Relaxed structures from a DFT study of an adatom of O on free-standing monolayer 1T-ZrS2

They can include metastable forms and reference structures, such as a clean host or a free molecule. Learned potentials proposed many of the starting structures, and made any amorphous part.

A slab (OS72Zr36, charge +2), relaxed in r2SCAN+rVV10:
109
Lattice="22.0701 0 0 -11.035 19.1132 0 0 0 19" pbc="T T F"
S 7.321 16.967 7.776
S 16.443 1.139 7.919
S 5.5 13.717 7.94
S 9.211 13.666 7.918
S 3.596 17.014 7.941
S 1.801 13.78 8.035
S 12.816 1.122 8.117
S 18.407 4.234 8.134
S -1.826 7.418 8.142
S 7.382 10.534 8.116
S -3.685 10.613 8.143
S -0.008 10.594 8.117
S 3.688 10.557 8.105
S -5.521 13.819 8.143
S -1.863 13.806 8.117
S 12.873 13.82 8.135
S -0.046 17.025 8.106
S 20.368 0.996 8.176
S 1.893 1.09 8.246
S 5.549 1.099 8.233
S 9.198 1.103 8.215
S 0.037 4.229 8.175
S 3.729 4.252 8.232
S 14.688 4.251 8.175
S 1.862 7.402 8.168
S 5.557 7.41 8.214
S 12.855 7.419 8.213
S 16.538 7.422 8.162
S 11.028 10.591 8.175
S 14.699 10.608 8.162
S -7.352 17.026 8.176
S -3.691 17.021 8.17
S 11.049 17.137 8.176
S 7.376 4.256 8.274
S 11.029 4.258 8.251
S 9.205 7.418 8.25
Zr 18.251 0.033 9.115
Zr 9.156 15.785 9.114
Zr 5.47 15.898 9.227
Zr 14.626 -0.002 9.412
Zr 7.314 12.664 9.411
Zr -0.02 12.728 9.53
Zr 3.642 12.726 9.454
Zr 1.809 15.9 9.455
Zr -1.83 3.179 9.574
Zr 16.543 3.222 9.573
Zr -3.66 6.374 9.563
Zr 0.005 6.368 9.601
Zr 14.718 6.384 9.624
Zr 5.492 9.532 9.609
Zr -5.508 9.56 9.587
Zr -1.843 9.551 9.58
Zr 1.824 9.551 9.561
Zr 12.89 9.55 9.624
Zr -3.683 12.738 9.581
Zr 11.064 12.712 9.572
Zr -7.343 12.753 9.564
Zr -9.195 15.936 9.575
Zr -5.516 15.93 9.602
Zr -1.85 15.914 9.563
Zr -0.032 19.1 9.61
Zr 3.741 0.016 9.658
Zr 1.886 3.228 9.657
Zr 5.545 3.199 9.728
Zr 9.202 3.188 9.718
Zr 12.867 3.199 9.676
Zr 3.683 6.379 9.651
Zr 7.364 6.372 9.717
Zr 11.035 6.369 9.708
Zr 9.207 9.54 9.675
Zr -3.667 19.11 9.653
Zr 0.134 0.076 9.758
S 7.364 14.956 10.747
S 5.603 18.008 10.748
S 3.737 14.897 10.817
S 18.376 1.924 10.852
S 5.53 11.757 10.932
S 10.856 14.948 10.852
S 1.914 18.02 10.933
S 14.761 2.029 10.969
S -1.85 5.282 11.02
S 16.58 5.268 11.028
S -3.672 8.481 11.019
S 0.001 8.502 11.021
S -5.525 11.688 11.019
S -1.827 11.685 11.003
S 1.86 11.709 10.957
S 12.854 11.721 11.028
S 9.139 11.765 10.969
S -7.384 14.866 11.021
S -3.67 14.86 11.022
S 0.037 14.865 10.957
S 3.689 2.128 11.122
S 7.379 2.102 11.137
S 11.071 2.085 11.098
S 0.004 2.202 11.095
S 1.837 5.343 11.084
S 5.512 5.336 11.136
S 12.913 5.304 11.105
S 3.67 8.534 11.053
S 7.343 8.541 11.098
S 11.051 8.527 11.105
S 14.729 8.501 11.056
S 8.472 17.63 11.13
S -9.125 18.012 11.096
S -5.488 18.03 11.085
S -1.807 18.02 11.054
S 9.214 5.317 11.153
O 9.827 18.414 11.224

A slab (OS72Zr36, charge +2), relaxed in r2SCAN+rVV10:
109
Lattice="22.0701 0 0 -11.035 19.1132 0 0 0 19" pbc="T T F"
S 16.442 1.074 7.83
S 7.375 16.916 7.823
S 20.365 1.045 7.942
S 18.389 4.273 7.885
S -1.829 7.47 7.927
S 16.522 7.456 7.932
S 5.51 13.739 7.916
S 12.858 13.725 7.927
S 9.203 13.765 7.939
S 12.695 1.139 7.967
S 0.041 4.271 7.958
S 14.621 4.261 7.98
S 12.819 7.42 8.012
S 1.869 7.451 7.987
S 7.357 10.529 7.967
S 3.682 10.631 7.997
S 11.017 10.594 7.996
S 14.696 10.614 7.971
S -3.684 10.654 7.967
S 0.01 10.66 7.982
S -5.519 13.834 7.996
S 1.85 13.842 8.015
S -1.836 13.851 8.016
S 3.73 17.032 8.031
S -7.361 17.06 8.043
S 1.915 1.093 8.055
S 3.724 4.245 8.088
S 10.981 4.231 8.12
S 5.534 7.4 8.05
S 9.179 7.382 8.063
S -0.017 17.049 8.094
S -3.685 17.058 8.108
S 10.984 17.077 8.067
S 5.538 1.1 8.15
S 9.156 1.076 8.181
S 7.349 4.222 8.163
Zr 18.362 0.062 9.008
Zr 14.476 0.151 9.191
Zr 16.544 3.24 9.326
Zr -3.682 6.406 9.328
Zr 7.355 12.674 9.339
Zr 5.569 15.811 9.288
Zr 12.869 15.815 9.259
Zr -1.849 3.249 9.367
Zr -0.012 6.413 9.377
Zr 14.715 6.398 9.389
Zr 5.507 9.546 9.449
Zr 12.877 9.543 9.43
Zr -5.516 9.568 9.395
Zr -1.843 9.586 9.394
Zr 1.827 9.567 9.421
Zr -7.344 12.717 9.414
Zr -3.681 12.752 9.432
Zr 0.001 12.761 9.441
Zr 9.176 15.829 9.355
Zr 0.121 0.125 9.456
Zr 3.735 0.073 9.513
Zr 1.844 3.284 9.488
Zr 3.675 6.407 9.479
Zr 11.011 6.397 9.524
Zr 9.186 9.532 9.458
Zr 3.663 12.714 9.461
Zr 11.028 12.676 9.451
Zr -5.533 15.919 9.463
Zr -1.849 15.917 9.487
Zr 1.85 15.936 9.46
Zr 7.34 0.006 9.638
Zr 10.948 -0.001 9.619
Zr 5.513 3.232 9.639
Zr 9.175 3.205 9.637
Zr 12.833 3.283 9.551
Zr 7.346 6.376 9.554
S 18.363 2.073 10.655
S 14.758 2.061 10.789
S -1.869 5.332 10.798
S 16.57 5.3 10.79
S -3.681 8.488 10.812
S -0.019 8.51 10.841
S 7.35 14.75 10.781
S -7.421 14.857 10.833
S 3.76 14.911 10.838
S 11.019 14.881 10.798
S -0.052 2.224 10.864
S 1.793 5.367 10.899
S 12.916 5.35 10.938
S 3.654 8.527 10.895
S 7.345 8.531 10.928
S 11.044 8.521 10.916
S 14.728 8.497 10.85
S -5.526 11.68 10.856
S -1.842 11.688 10.861
S 1.839 11.695 10.883
S 5.531 11.684 10.855
S 9.178 11.676 10.86
S 12.876 11.68 10.867
S -3.703 14.856 10.904
S 0.03 14.88 10.905
S 1.951 18.116 10.864
S 3.621 2.14 10.987
S 11.064 2.14 11.016
S 5.48 5.366 11.001
S 9.197 5.353 11.013
S 6.26 17.863 10.978
S 8.354 17.866 11.028
S -5.595 18.022 10.985
S -1.847 18.018 11.031
S 7.336 2.13 11.069
S -9.193 17.838 11.051
O 11.27 18.218 11.177

A slab (OS72Zr36, charge +2), relaxed in r2SCAN+rVV10:
109
Lattice="22.0701 0 0 -11.035 19.1132 0 0 0 19" pbc="T T F"
S -7.317 16.972 7.78
S 5.632 1.147 7.925
S -5.497 13.721 7.946
S 12.863 13.671 7.919
S -3.592 17.02 7.946
S -1.798 13.784 8.043
S 9.258 1.128 8.125
S 3.664 4.24 8.149
S 14.693 10.537 8.123
S -3.685 10.56 8.117
S 0.011 10.596 8.13
S 1.865 13.81 8.125
S 5.523 13.825 8.148
S 9.199 13.825 8.136
S 0.049 17.031 8.113
S 1.703 1.004 8.188
S 12.877 1.109 8.224
S 16.526 1.106 8.245
S -0.035 4.235 8.195
S 7.385 4.255 8.186
S -1.859 7.405 8.188
S 1.827 7.421 8.16
S 5.532 7.425 8.173
S 9.218 7.421 8.219
S 16.519 7.413 8.229
S 3.685 10.615 8.153
S 7.373 10.611 8.167
S 11.047 10.594 8.179
S 3.694 17.027 8.177
S 7.354 17.034 8.183
S 11.023 17.146 8.182
S 20.183 1.096 8.261
S 11.045 4.262 8.26
S 14.699 4.26 8.288
S 18.346 4.256 8.251
S 12.87 7.421 8.259
Zr 3.822 0.04 9.117
Zr 12.915 15.79 9.114
Zr -5.466 15.903 9.23
Zr 7.447 0.005 9.417
Zr -7.312 12.666 9.414
Zr -3.638 12.731 9.462
Zr 0.023 12.733 9.539
Zr -1.806 15.905 9.461
Zr 1.833 3.182 9.59
Zr 5.53 3.227 9.584
Zr -0.002 6.372 9.622
Zr 3.662 6.378 9.58
Zr 7.355 6.389 9.633
Zr -5.489 9.536 9.622
Zr -1.821 9.555 9.577
Zr 1.845 9.555 9.595
Zr 5.51 9.564 9.595
Zr 9.183 9.555 9.627
Zr 3.685 12.743 9.587
Zr 11.009 12.717 9.574
Zr 7.345 12.757 9.566
Zr 1.853 15.919 9.569
Zr 5.518 15.934 9.608
Zr 9.198 15.939 9.575
Zr 0.035 19.105 9.619
Zr 14.705 0.002 9.663
Zr 18.332 0.02 9.668
Zr 9.206 3.205 9.685
Zr 12.871 3.193 9.729
Zr 16.528 3.203 9.744
Zr 20.187 3.232 9.677
Zr -3.68 6.383 9.671
Zr 11.038 6.373 9.715
Zr 14.709 6.376 9.731
Zr 12.865 9.544 9.681
Zr 21.937 0.079 9.775
S -3.735 14.903 10.822
S -7.363 14.965 10.752
S -5.6 18.012 10.753
S 3.7 1.925 10.862
S -5.53 11.764 10.94
S 11.218 14.952 10.852
S -1.912 18.025 10.939
S 7.314 2.032 10.978
S 1.855 5.285 11.038
S 5.496 5.272 11.04
S 0.002 8.509 11.038
S 3.678 8.487 11.032
S -1.858 11.716 10.967
S 1.83 11.692 11.012
S 5.529 11.694 11.025
S 9.219 11.726 11.03
S 12.933 11.771 10.971
S -0.035 14.871 10.964
S 3.673 14.864 11.028
S 7.389 14.87 11.024
S 11.002 2.089 11.108
S 14.693 2.105 11.149
S 18.383 2.129 11.137
S 0.002 2.203 11.113
S -1.834 5.346 11.104
S 9.161 5.309 11.113
S -3.668 8.541 11.069
S 7.346 8.507 11.063
S 11.021 8.533 11.11
S 14.728 8.548 11.108
S -8.453 17.63 11.132
S 1.81 18.024 11.062
S 5.491 18.032 11.093
S 9.128 18.012 11.105
S 12.857 5.322 11.163
S 16.56 5.341 11.153
O -9.812 18.406 11.22

A slab (OS72Zr36), relaxed in r2SCAN+rVV10:
109
Lattice="22.0701 0 0 -11.035 19.1132 0 0 0 19" pbc="T T F"
S -3.676 10.605 7.641
S -5.53 13.799 7.644
S -1.83 13.799 7.625
S -3.679 17.002 7.642
S 0.014 16.995 7.641
S 5.538 1.107 7.699
S 9.2 1.078 7.668
S 12.884 1.067 7.667
S 16.569 1.056 7.72
S 14.719 4.245 7.68
S 18.404 4.237 7.718
S 7.335 4.251 7.723
S 11.028 4.257 7.683
S -1.827 7.415 7.685
S 1.836 7.417 7.708
S 5.514 7.428 7.716
S 9.187 7.438 7.707
S 12.863 7.436 7.684
S 16.553 7.424 7.667
S 0.01 10.607 7.657
S 3.685 10.615 7.688
S 7.359 10.624 7.716
S 11.022 10.636 7.723
S 14.701 10.609 7.669
S 1.855 13.802 7.658
S 5.53 13.815 7.709
S 12.846 13.767 7.701
S -7.393 17.01 7.724
S 3.701 16.989 7.687
S 0.014 4.223 7.768
S 3.654 4.223 7.776
S 9.205 13.837 7.775
S 7.385 16.99 7.77
S 1.746 1.009 7.934
S 20.305 1.019 7.92
S 11.035 17.097 7.934
Zr 11.049 0.002 9.091
Zr 14.719 0.001 9.13
Zr 3.761 0.059 9.104
Zr 9.203 3.189 9.13
Zr 12.876 3.186 9.112
Zr 16.548 3.189 9.146
Zr -3.676 6.366 9.129
Zr 11.039 6.369 9.137
Zr 14.715 6.371 9.111
Zr -5.512 9.545 9.09
Zr 12.875 9.549 9.131
Zr -1.839 9.556 9.096
Zr 1.837 9.556 9.122
Zr 5.511 9.56 9.144
Zr -7.335 12.716 9.121
Zr -3.669 12.739 9.061
Zr 0.006 12.739 9.081
Zr 3.677 12.744 9.123
Zr 12.861 15.827 9.107
Zr -5.508 15.922 9.088
Zr -1.832 15.922 9.061
Zr 1.84 15.928 9.097
Zr -3.643 19.107 9.116
Zr 18.394 0.013 9.212
Zr 5.529 3.215 9.215
Zr 20.22 3.178 9.208
Zr -0.013 6.372 9.168
Zr 3.667 6.376 9.154
Zr 7.359 6.378 9.155
Zr 9.19 9.55 9.154
Zr 7.346 12.75 9.154
Zr 11.013 12.717 9.215
Zr 5.51 15.939 9.169
Zr 1.82 3.197 9.272
Zr 9.175 15.938 9.27
Zr -10.997 19.092 9.604
S -3.68 8.515 10.545
S -5.491 11.678 10.532
S -1.842 11.691 10.519
S 1.824 11.689 10.549
S -3.662 14.857 10.509
S -0.01 14.864 10.519
S -5.465 18.03 10.549
S -1.823 18.031 10.531
S 1.821 18.044 10.546
S 3.713 2.096 10.647
S 7.388 2.107 10.584
S 11.042 2.113 10.552
S 14.694 2.127 10.569
S 18.345 2.152 10.637
S 5.521 5.331 10.618
S 9.204 5.306 10.58
S 12.879 5.307 10.559
S 16.541 5.326 10.568
S -1.864 5.363 10.611
S 1.84 5.362 10.64
S -0.01 8.523 10.567
S 3.669 8.511 10.583
S 7.351 8.498 10.594
S 11.042 8.49 10.58
S 14.726 8.495 10.552
S 5.499 11.681 10.583
S 9.179 11.667 10.618
S 12.904 11.663 10.585
S -7.311 14.834 10.551
S 7.313 14.838 10.64
S 11.074 14.849 10.648
S 3.649 14.861 10.569
S 5.46 18.046 10.613
S -0.04 2.301 10.755
S -8.816 17.834 10.844
S 9.027 17.996 10.756
O -10.159 18.624 11.375

A slab (OS72Zr36), relaxed in r2SCAN+rVV10:
109
Lattice="22.0701 0 0 -11.035 19.1132 0 0 0 19" pbc="T T F"
S 1.942 1.12 7.595
S 5.551 1.073 7.731
S 20.116 1.074 7.737
S 0 4.267 7.735
S 3.706 4.269 7.73
S 10.989 16.882 7.737
S -7.338 16.978 7.735
S 9.221 1.073 7.787
S 12.893 1.069 7.844
S 18.35 4.245 7.837
S 7.393 4.267 7.777
S 11.07 4.26 7.836
S -1.867 7.432 7.805
S 1.841 7.445 7.769
S 5.541 7.447 7.787
S 9.225 7.455 7.836
S -3.695 10.607 7.824
S -0.011 10.616 7.799
S 3.686 10.629 7.808
S 7.373 10.63 7.844
S -5.531 13.779 7.806
S -1.846 13.794 7.799
S 1.843 13.805 7.823
S 12.853 13.767 7.837
S -3.666 16.983 7.769
S 0.014 16.989 7.808
S 14.749 4.23 7.881
S 12.894 7.443 7.867
S 16.548 7.426 7.86
S 14.707 10.616 7.86
S 11.039 10.657 7.882
S 5.519 13.828 7.87
S 3.7 16.977 7.87
S 16.645 1.001 7.971
S 9.191 13.913 7.971
S 7.365 16.993 8.007
Zr 0.104 0.059 8.837
Zr 3.728 -0.001 9.162
Zr 7.384 0.006 9.192
Zr -1.814 3.164 9.162
Zr 1.864 3.227 9.162
Zr 5.536 3.195 9.176
Zr 9.209 3.191 9.239
Zr -0.007 6.378 9.201
Zr 3.698 6.39 9.192
Zr 7.369 6.378 9.239
Zr 1.838 9.555 9.225
Zr 0 12.741 9.239
Zr -5.513 15.916 9.201
Zr -1.84 15.926 9.225
Zr -9.201 15.958 9.162
Zr 11.054 -0.002 9.255
Zr 12.886 3.183 9.298
Zr 16.57 3.157 9.338
Zr -3.671 6.355 9.293
Zr 11.047 6.377 9.287
Zr 14.726 6.366 9.31
Zr -1.843 9.556 9.251
Zr 5.527 9.572 9.254
Zr 9.2 9.566 9.298
Zr 12.877 9.568 9.311
Zr 16.551 9.554 9.294
Zr -3.68 12.737 9.251
Zr 3.674 12.731 9.274
Zr -7.366 12.754 9.293
Zr 7.365 12.763 9.294
Zr 11.02 12.77 9.339
Zr 1.828 15.928 9.275
Zr 3.702 19.108 9.294
Zr 5.487 15.909 9.371
Zr 9.181 16.025 9.522
Zr 7.435 19.05 9.521
O 9.496 18.224 9.978
S 0.046 2.026 10.508
S -9.256 18.138 10.508
S 3.68 2.123 10.591
S 7.346 2.123 10.643
S 1.849 5.288 10.623
S 5.512 5.299 10.643
S -5.53 18.068 10.623
S 11.022 2.119 10.702
S -1.795 5.28 10.659
S 9.187 5.303 10.694
S 12.874 5.308 10.738
S -3.662 8.495 10.715
S 0.008 8.478 10.667
S 3.67 8.475 10.664
S 7.347 8.484 10.702
S 11.035 8.494 10.738
S 14.721 8.498 10.746
S -5.508 11.693 10.716
S -1.84 11.678 10.687
S 1.82 11.661 10.688
S 5.493 11.654 10.716
S 3.626 14.834 10.749
S -7.36 14.917 10.659
S -3.687 14.879 10.667
S -0.025 14.857 10.688
S 1.805 18.042 10.716
S -1.86 18.052 10.665
S 14.711 2.12 10.754
S 18.488 2.149 10.765
S 16.574 5.308 10.754
S 9.193 11.678 10.754
S 12.884 11.698 10.754
S 7.286 14.781 10.814
S 11.106 14.935 10.765
S 5.409 18.031 10.814
S 8.689 17.758 11.405

A slab (OS72Zr36, charge +1, net moment 1 μB), relaxed in r2SCAN+rVV10:
109
Lattice="22.0701 0 0 -11.035 19.1132 0 0 0 19" pbc="T T F"
S 7.351 16.987 7.811
S 16.495 1.102 7.902
S -0.016 10.595 7.934
S 3.679 10.581 7.922
S 5.514 13.75 7.854
S 9.203 13.729 7.898
S -1.866 13.8 7.934
S 1.812 13.787 7.88
S -0.031 17.008 7.922
S 3.631 17.013 7.856
S 5.54 1.083 8.011
S 9.199 1.085 7.982
S 12.858 1.093 7.959
S 0.007 4.22 8.027
S 14.728 4.24 8.02
S 18.41 4.213 8.033
S 3.71 4.254 8.011
S 7.375 4.256 8.014
S 11.049 4.259 8.017
S -1.839 7.41 7.98
S 1.842 7.408 7.971
S 5.54 7.422 7.982
S 9.214 7.435 8.016
S 12.876 7.432 8.018
S 16.55 7.419 8.002
S -3.692 10.61 7.969
S 7.375 10.584 7.957
S 11.037 10.632 8.018
S 14.701 10.622 8.002
S -5.536 13.814 7.981
S 12.855 13.837 8.033
S -7.377 17.008 8.03
S -3.698 17.003 7.972
S 20.341 0.98 8.142
S 1.874 1.08 8.096
S 11.021 17.125 8.142
Zr 18.265 0.019 9.203
Zr 9.148 15.807 9.197
Zr 5.47 15.899 9.21
Zr -0.018 12.73 9.349
Zr 3.647 12.727 9.312
Zr 1.812 15.906 9.311
Zr 7.376 0.001 9.43
Zr -3.663 6.37 9.427
Zr 0.008 6.371 9.43
Zr 3.691 6.386 9.43
Zr 5.506 9.542 9.397
Zr -5.514 9.558 9.424
Zr -1.844 9.552 9.403
Zr 1.829 9.552 9.374
Zr -3.684 12.739 9.403
Zr 7.316 12.692 9.356
Zr -7.349 12.755 9.427
Zr -5.514 15.932 9.431
Zr -1.847 15.92 9.374
Zr -0.018 19.109 9.398
Zr 3.616 19.1 9.361
Zr 3.747 0.021 9.474
Zr -1.825 3.178 9.493
Zr 1.894 3.234 9.47
Zr 5.55 3.203 9.476
Zr 9.207 3.191 9.453
Zr 12.87 3.191 9.46
Zr 16.544 3.214 9.487
Zr 7.368 6.376 9.453
Zr 11.037 6.371 9.472
Zr 14.714 6.379 9.45
Zr 9.199 9.547 9.458
Zr 12.882 9.552 9.45
Zr 11.055 12.719 9.484
Zr -9.196 15.942 9.494
Zr 0.147 0.086 9.682
S 3.686 14.869 10.721
S 7.309 14.887 10.726
S 5.515 17.996 10.729
S 18.378 2 10.832
S 0.005 8.509 10.842
S 3.673 8.523 10.845
S -1.83 11.685 10.825
S 1.84 11.694 10.787
S 5.491 11.706 10.798
S -3.662 14.861 10.842
S 0.013 14.858 10.787
S 10.919 14.913 10.829
S -1.816 18.03 10.844
S 1.849 18.013 10.8
S 3.724 2.15 10.916
S 7.385 2.117 10.891
S 11.045 2.098 10.875
S 14.714 2.068 10.858
S -1.836 5.319 10.89
S 5.527 5.335 10.891
S 9.203 5.311 10.9
S 12.887 5.305 10.899
S 16.565 5.302 10.897
S 1.859 5.357 10.891
S -3.671 8.496 10.859
S 7.341 8.514 10.874
S 11.038 8.506 10.898
S 14.723 8.499 10.885
S -5.512 11.685 10.859
S 9.149 11.706 10.855
S 12.874 11.693 10.895
S -7.346 14.862 10.891
S -5.465 18.043 10.892
S 0.056 2.253 10.979
S -9.057 18.034 10.981
S 8.558 17.678 11.181
O 9.928 18.476 11.189

A slab (OS72Zr36, charge +1, net moment 1 μB), relaxed in r2SCAN+rVV10:
109
Lattice="22.0701 0 0 -11.035 19.1132 0 0 0 19" pbc="T T F"
S -7.35 16.989 7.817
S 5.573 1.103 7.905
S -3.678 10.586 7.923
S 0.018 10.599 7.94
S 12.868 13.732 7.902
S -5.514 13.753 7.86
S -1.812 13.789 7.886
S 1.866 13.8 7.94
S -3.632 17.014 7.861
S 0.029 17.007 7.923
S 9.21 1.092 7.956
S 12.869 1.084 7.973
S 16.53 1.083 8
S -0.003 4.224 8.024
S 3.66 4.217 8.035
S 7.339 4.243 8.018
S 11.02 4.261 8.007
S 14.695 4.259 8.001
S 18.362 4.258 7.999
S -1.839 7.413 7.97
S 1.84 7.415 7.985
S 5.518 7.423 8.005
S 9.191 7.437 8.013
S 12.855 7.44 8.007
S 16.532 7.428 7.973
S 3.691 10.613 7.977
S 7.366 10.625 8.005
S 11.031 10.636 8.017
S 14.696 10.59 7.956
S 5.535 13.814 7.985
S 9.214 13.837 8.034
S 3.697 17.001 7.97
S 7.377 17.006 8.025
S 1.732 0.984 8.139
S 20.195 1.084 8.084
S 11.05 17.124 8.14
Zr 3.804 0.021 9.208
Zr 12.922 15.81 9.202
Zr -5.471 15.901 9.217
Zr -3.648 12.729 9.317
Zr -1.813 15.909 9.316
Zr 11.052 -0.002 9.394
Zr 14.694 0.004 9.421
Zr 12.863 3.194 9.44
Zr -0.007 6.373 9.43
Zr 3.663 6.372 9.431
Zr 7.356 6.381 9.448
Zr 14.702 6.378 9.44
Zr 18.379 6.388 9.421
Zr -5.507 9.544 9.394
Zr -1.829 9.554 9.377
Zr 1.843 9.554 9.411
Zr 5.513 9.56 9.43
Zr 9.188 9.554 9.449
Zr -7.317 12.695 9.362
Zr 0.018 12.733 9.357
Zr 3.683 12.742 9.41
Zr 7.349 12.756 9.431
Zr 1.847 15.922 9.377
Zr 5.513 15.934 9.429
Zr -3.616 19.103 9.364
Zr 18.323 0.022 9.464
Zr 1.825 3.179 9.495
Zr 5.525 3.217 9.487
Zr 9.2 3.193 9.454
Zr 16.521 3.205 9.46
Zr 20.178 3.236 9.462
Zr 11.033 6.373 9.462
Zr 12.871 9.55 9.453
Zr 11.014 12.722 9.485
Zr 9.195 15.944 9.494
Zr 21.922 0.088 9.667
S -7.312 14.89 10.731
S -3.687 14.872 10.728
S -5.515 18 10.733
S 3.693 2.003 10.834
S -3.675 8.522 10.841
S -0.007 8.51 10.846
S -5.492 11.705 10.801
S -1.841 11.696 10.793
S 1.829 11.687 10.833
S -0.013 14.862 10.792
S 3.663 14.866 10.845
S 11.15 14.915 10.832
S -1.847 18.018 10.801
S 1.818 18.036 10.841
S 7.359 2.073 10.857
S 11.028 2.103 10.867
S 14.686 2.121 10.879
S 18.345 2.152 10.905
S 1.834 5.32 10.893
S 5.507 5.304 10.897
S 9.186 5.307 10.893
S 12.869 5.313 10.887
S 16.542 5.335 10.879
S -1.862 5.358 10.885
S 3.671 8.497 10.865
S 7.35 8.5 10.886
S 11.033 8.506 10.893
S 14.728 8.513 10.867
S 5.513 11.688 10.865
S 9.197 11.694 10.897
S 12.92 11.705 10.856
S 7.347 14.867 10.892
S 5.465 18.049 10.885
S -0.059 2.254 10.973
S 9.058 18.039 10.973
S -8.566 17.681 11.183
O -9.931 18.488 11.18

A slab (OS72Zr36, charge +2), relaxed in HSE06:
109
Lattice="22.0655 0 0 -11.0328 19.1093 0 0 0 19" pbc="T T F"
S 16.457 1.046 7.831
S 7.383 16.9 7.822
S 12.686 1.132 7.935
S 18.395 4.248 7.866
S 0.046 4.251 7.937
S 16.528 7.436 7.89
S -1.823 7.451 7.891
S 7.359 10.512 7.928
S -3.674 10.641 7.924
S 0.017 10.646 7.943
S 14.701 10.601 7.923
S 5.514 13.726 7.886
S 12.859 13.716 7.895
S 9.206 13.752 7.91
S 20.374 1.017 7.963
S 1.93 1.082 8.048
S 14.629 4.239 7.951
S 1.877 7.435 7.954
S 5.539 7.384 8.021
S 9.18 7.364 8.028
S 12.823 7.401 7.968
S 3.687 10.618 7.963
S 11.019 10.579 7.952
S -5.51 13.824 7.96
S -1.829 13.839 7.982
S 1.856 13.831 7.984
S 3.742 17.019 8.017
S -7.357 17.05 8.032
S 5.546 1.093 8.135
S 3.736 4.233 8.068
S 7.352 4.208 8.144
S 10.98 4.216 8.091
S -3.678 17.047 8.084
S -0.012 17.034 8.068
S 10.983 17.072 8.079
S 9.156 1.067 8.16
Zr 18.369 0.04 9.032
Zr 14.462 0.148 9.154
Zr 12.871 15.794 9.24
Zr -1.84 3.235 9.349
Zr 16.547 3.223 9.3
Zr -3.674 6.39 9.288
Zr -0.006 6.401 9.335
Zr 14.719 6.383 9.339
Zr -5.507 9.551 9.34
Zr -1.837 9.571 9.346
Zr 7.359 12.651 9.296
Zr 5.578 15.785 9.265
Zr 9.177 15.798 9.338
Zr 3.681 6.398 9.447
Zr 5.511 9.532 9.409
Zr 9.192 9.516 9.409
Zr 12.882 9.527 9.372
Zr 1.832 9.554 9.377
Zr -7.333 12.699 9.365
Zr -3.672 12.735 9.386
Zr 0.007 12.746 9.397
Zr 3.666 12.698 9.422
Zr 11.035 12.655 9.409
Zr -5.526 15.902 9.428
Zr 1.855 15.921 9.428
Zr 0.153 0.122 9.465
Zr 3.754 0.068 9.497
Zr 1.856 3.281 9.46
Zr 12.832 3.276 9.514
Zr 7.352 6.366 9.521
Zr 11.014 6.385 9.48
Zr -1.843 15.901 9.452
Zr 5.523 3.225 9.62
Zr 9.179 3.195 9.612
Zr -3.686 19.103 9.613
Zr -0.088 19.097 9.585
S 18.363 2.067 10.64
S 14.75 2.049 10.749
S 16.57 5.292 10.744
S 7.351 14.717 10.747
S -0.034 2.235 10.844
S -1.862 5.328 10.758
S -3.676 8.477 10.756
S -0.015 8.499 10.789
S 3.658 8.519 10.85
S 14.732 8.484 10.789
S -5.518 11.66 10.799
S -1.837 11.671 10.807
S 1.841 11.678 10.834
S 5.536 11.667 10.807
S 9.182 11.654 10.807
S 12.884 11.657 10.81
S -7.409 14.831 10.791
S 11.026 14.844 10.765
S 3.76 14.888 10.799
S 1.949 18.104 10.823
S 12.92 5.344 10.888
S 1.798 5.364 10.859
S 7.352 8.522 10.88
S 11.052 8.51 10.859
S -3.695 14.835 10.858
S 0.035 14.861 10.86
S 3.63 2.133 10.959
S 7.344 2.12 11.039
S 11.068 2.129 10.976
S 9.205 5.347 10.972
S 5.486 5.361 10.966
S -9.166 17.812 11.029
S 6.274 17.82 10.975
S 8.354 17.822 11.03
S -5.578 18.001 10.953
S -1.839 17.998 10.994
O 11.318 18.233 11.178
